Relaxed structures from a DFT study of CH3CCH adsorbed on Si-terminated Mo5Si3(110)

They can include metastable forms and reference structures, such as a clean host or a free molecule. Learned potentials proposed many of the starting structures, and made any amorphous part.

A slab (C3H4Mo30Si24), relaxed in rev-vdW-DF2 with the first 21 atoms held:
61
Lattice="10.0396 0 0 -0.743 10.012 0 0 0 22.5" pbc="T T F"
Si 9.141 0.834 6
Si 7.344 2.503 6
Si 5.547 4.172 6
Si 3.75 5.84 6
Si 1.953 7.509 6
Si 0.156 9.178 6
Mo 6.842 0.161 7.01
Mo 1.4 1.508 7.01
Mo 3.248 3.498 7.01
Mo 7.846 4.845 7.01
Mo -0.346 6.835 7.01
Mo 4.251 8.183 7.01
Si 4.121 0.834 7.129
Si 0.527 4.172 7.129
Si 6.973 7.509 7.129
Mo 8.93 2.409 8.058
Mo 5.758 2.597 8.058
Mo 5.335 5.746 8.058
Mo 2.164 5.935 8.058
Mo 1.741 9.083 8.058
Mo 8.61 9.272 8.058
Si 0.757 0.848 9.373
Si 7.466 0.835 9.375
Mo 3.226 1.667 9.419
Mo 1.405 3.364 9.421
Si 3.873 4.176 9.383
Si 7.212 4.168 9.385
Mo -0.362 4.992 9.427
Mo 7.846 6.694 9.418
Si 0.267 7.505 9.371
Si 3.64 7.514 9.398
Mo 6.082 8.346 9.44
Mo 4.995 0.032 9.528
Mo 8.93 2.417 10.714
Mo 5.728 2.547 10.745
Mo 5.33 5.759 10.735
Mo 2.15 5.938 10.715
Mo 1.745 9.107 10.685
Mo 8.585 9.281 10.749
Mo 1.386 1.536 11.722
Mo 3.225 3.515 11.738
Mo 7.839 4.856 11.734
Mo -0.365 6.826 11.723
Mo 6.918 0.146 11.84
Si 0.518 4.182 11.831
Si 6.998 7.473 11.783
Si 3.994 0.921 11.943
Mo 4.24 8.222 11.854
Si 1.915 7.5 12.722
Si 0.186 9.185 12.731
Si 9.194 0.866 12.805
Si 7.349 2.531 12.75
Si 5.537 4.152 12.751
Si 3.744 5.843 12.78
C 3.806 9.877 13.438
C 5.153 9.544 13.575
H 3.08 9.743 14.259
H 6.596 8.375 14.714
C 5.722 9.024 14.866
H 4.963 8.467 15.443
H 6.053 9.88 15.48

A slab (C3H4Mo30Si24), relaxed in rev-vdW-DF2 with the first 21 atoms held:
61
Lattice="10.0396 0 0 -0.743 10.012 0 0 0 22.5" pbc="T T F"
Si 9.141 0.834 6
Si 7.344 2.503 6
Si 5.547 4.172 6
Si 3.75 5.84 6
Si 1.953 7.509 6
Si 0.156 9.178 6
Mo 6.842 0.161 7.01
Mo 1.4 1.508 7.01
Mo 3.248 3.498 7.01
Mo 7.846 4.845 7.01
Mo -0.346 6.835 7.01
Mo 4.251 8.183 7.01
Si 4.121 0.834 7.129
Si 0.527 4.172 7.129
Si 6.973 7.509 7.129
Mo 8.93 2.409 8.058
Mo 5.758 2.597 8.058
Mo 5.335 5.746 8.058
Mo 2.164 5.935 8.058
Mo 1.741 9.083 8.058
Mo 8.61 9.272 8.058
Mo 5.001 0.018 9.432
Si 0.786 0.815 9.391
Si 7.466 0.838 9.381
Mo 3.241 1.651 9.432
Mo 1.406 3.352 9.426
Si 3.879 4.168 9.382
Si 7.221 4.172 9.377
Mo -0.352 4.994 9.417
Mo 7.857 6.692 9.415
Si 0.282 7.514 9.413
Si 3.607 7.521 9.391
Mo 6.09 8.324 9.424
Mo 8.95 2.446 10.724
Mo 5.752 2.59 10.738
Mo 5.37 5.768 10.723
Mo 2.174 5.887 10.73
Mo 8.563 9.279 10.735
Mo 1.739 9.083 10.84
Mo 6.82 0.148 11.736
Mo 1.43 1.615 11.73
Mo 3.239 3.478 11.74
Mo 7.879 4.881 11.728
Mo 4.357 8.221 11.732
Si 4.124 0.839 11.828
Si 0.523 4.203 11.83
Mo -0.38 6.791 11.811
Si 7.006 7.504 11.821
Si 9.133 0.91 12.731
Si 3.824 5.835 12.733
Si 2.1 7.463 12.741
Si 7.348 2.524 12.758
Si 5.571 4.177 12.759
Si 0.1 9.319 12.754
C 0.767 7.02 13.952
C -0.25 7.975 14.011
H 0.78 6.135 14.602
H 7.763 8.454 14.635
C 8.665 7.945 15.005
H 8.402 6.909 15.271
H 8.98 8.469 15.925

A slab (C3H4Mo30Si24), relaxed in rev-vdW-DF2 with the first 21 atoms held:
61
Lattice="10.0396 0 0 -0.743 10.012 0 0 0 22.5" pbc="T T F"
Si 9.141 0.834 6
Si 7.344 2.503 6
Si 5.547 4.172 6
Si 3.75 5.84 6
Si 1.953 7.509 6
Si 0.156 9.178 6
Mo 6.842 0.161 7.01
Mo 1.4 1.508 7.01
Mo 3.248 3.498 7.01
Mo 7.846 4.845 7.01
Mo -0.346 6.835 7.01
Mo 4.251 8.183 7.01
Si 4.121 0.834 7.129
Si 0.527 4.172 7.129
Si 6.973 7.509 7.129
Mo 8.93 2.409 8.058
Mo 5.758 2.597 8.058
Mo 5.335 5.746 8.058
Mo 2.164 5.935 8.058
Mo 1.741 9.083 8.058
Mo 8.61 9.272 8.058
Si 0.77 0.835 9.383
Si 7.464 0.82 9.398
Mo 3.225 1.666 9.419
Mo 1.397 3.356 9.421
Si 3.858 4.189 9.373
Si 7.223 4.185 9.371
Mo -0.356 4.998 9.427
Mo 7.85 6.698 9.418
Si 0.282 7.518 9.385
Si 3.625 7.511 9.376
Mo 6.072 8.335 9.44
Mo 4.986 0.022 9.528
Mo 8.926 2.422 10.715
Mo 5.735 2.592 10.685
Mo 5.324 5.77 10.749
Mo 2.156 5.934 10.714
Mo 1.789 9.118 10.745
Mo 8.596 9.277 10.735
Mo 1.382 1.53 11.738
Mo 3.219 3.511 11.722
Mo 7.853 4.866 11.723
Mo -0.357 6.842 11.735
Si 0.516 4.18 11.831
Si 7.011 7.486 11.783
Mo 4.272 8.109 11.841
Mo 6.802 0.17 11.854
Si 4.025 0.956 11.943
Si 7.351 2.542 12.721
Si 5.541 4.141 12.731
Si 9.138 0.841 12.78
Si 3.722 5.785 12.805
Si 1.925 7.503 12.75
Si 0.174 9.189 12.751
C 5.12 0.481 13.438
C 4.809 9.175 13.575
H 5.2 1.216 14.259
H 6.082 7.822 14.715
C 5.372 8.648 14.866
H 5.873 9.446 15.441
H 4.542 8.257 15.482

A slab (C3H4Mo30Si24), relaxed in rev-vdW-DF2 with the first 21 atoms held:
61
Lattice="10.0396 0 0 -0.743 10.012 0 0 0 22.5" pbc="T T F"
Si 9.141 0.834 6
Si 7.344 2.503 6
Si 5.547 4.172 6
Si 3.75 5.84 6
Si 1.953 7.509 6
Si 0.156 9.178 6
Mo 6.842 0.161 7.01
Mo 1.4 1.508 7.01
Mo 3.248 3.498 7.01
Mo 7.846 4.845 7.01
Mo -0.346 6.835 7.01
Mo 4.251 8.183 7.01
Si 4.121 0.834 7.129
Si 0.527 4.172 7.129
Si 6.973 7.509 7.129
Mo 8.93 2.409 8.058
Mo 5.758 2.597 8.058
Mo 5.335 5.746 8.058
Mo 2.164 5.935 8.058
Mo 1.741 9.083 8.058
Mo 8.61 9.272 8.058
Mo 4.998 0.023 9.419
Si 0.77 0.839 9.368
Si 7.471 0.844 9.384
Mo 3.221 1.662 9.442
Si 3.87 4.157 9.402
Si 7.215 4.171 9.384
Mo -0.368 5.001 9.423
Mo 7.843 6.693 9.421
Si 0.263 7.523 9.37
Si 3.629 7.517 9.372
Mo 6.09 8.336 9.425
Mo 1.392 3.362 9.531
Mo 8.982 2.448 10.745
Mo 5.738 2.602 10.737
Mo 5.334 5.76 10.719
Mo 2.139 5.919 10.697
Mo 1.732 9.108 10.734
Mo 8.604 9.274 10.711
Mo 6.834 0.168 11.731
Mo 7.831 4.869 11.737
Mo -0.37 6.853 11.719
Mo 4.266 8.205 11.72
Si 4.161 0.808 11.792
Mo 1.427 1.428 11.815
Si 6.968 7.517 11.829
Mo 3.209 3.505 11.87
Si 0.438 4.296 11.971
Si 9.115 0.827 12.747
Si 7.365 2.513 12.748
Si 3.76 5.88 12.721
Si 1.96 7.503 12.711
Si 5.55 4.176 12.785
Si 0.133 9.128 12.803
C 1.955 2.513 13.528
C 1.448 3.809 13.546
H 2.418 2.095 14.435
H 1.324 5.707 14.626
C 1.373 4.622 14.811
H 0.446 4.351 15.345
H 2.228 4.408 15.471

A slab (C3H4Mo30Si24), relaxed in rev-vdW-DF2 with the first 21 atoms held:
61
Lattice="10.0396 0 0 -0.743 10.012 0 0 0 22.5" pbc="T T F"
Si 9.141 0.834 6
Si 7.344 2.503 6
Si 5.547 4.172 6
Si 3.75 5.84 6
Si 1.953 7.509 6
Si 0.156 9.178 6
Mo 6.842 0.161 7.01
Mo 1.4 1.508 7.01
Mo 3.248 3.498 7.01
Mo 7.846 4.845 7.01
Mo -0.346 6.835 7.01
Mo 4.251 8.183 7.01
Si 4.121 0.834 7.129
Si 0.527 4.172 7.129
Si 6.973 7.509 7.129
Mo 8.93 2.409 8.058
Mo 5.758 2.597 8.058
Mo 5.335 5.746 8.058
Mo 2.164 5.935 8.058
Mo 1.741 9.083 8.058
Mo 8.61 9.272 8.058
Si 0.76 0.849 9.371
Si 7.463 0.838 9.368
Mo 3.228 1.666 9.423
Mo 1.405 3.364 9.421
Si 3.873 4.177 9.383
Si 7.211 4.167 9.384
Mo -0.363 4.991 9.425
Mo 7.847 6.694 9.419
Si 0.271 7.505 9.372
Si 3.64 7.513 9.402
Mo 6.081 8.345 9.441
Mo 4.993 0.031 9.531
Mo 8.928 2.413 10.711
Mo 5.723 2.542 10.745
Mo 5.33 5.764 10.736
Mo 2.15 5.935 10.719
Mo 1.756 9.11 10.697
Mo 8.584 9.279 10.734
Mo 1.382 1.529 11.72
Mo 3.224 3.511 11.737
Mo 7.838 4.852 11.732
Mo -0.366 6.819 11.72
Mo 6.925 0.14 11.814
Si 0.519 4.175 11.829
Si 7.002 7.47 11.792
Mo 4.242 8.22 11.869
Si 3.992 0.914 11.97
Si 7.35 2.529 12.747
Si 5.538 4.149 12.748
Si 1.915 7.496 12.721
Si 0.164 9.171 12.711
Si 9.189 0.86 12.803
Si 3.746 5.838 12.785
C 5.139 9.543 13.526
C 3.81 9.951 13.544
H 5.591 9.115 14.435
H 1.908 9.943 14.624
C 2.994 9.969 14.809
H 3.943 0.902 15.342
H 3.267 9.131 15.47
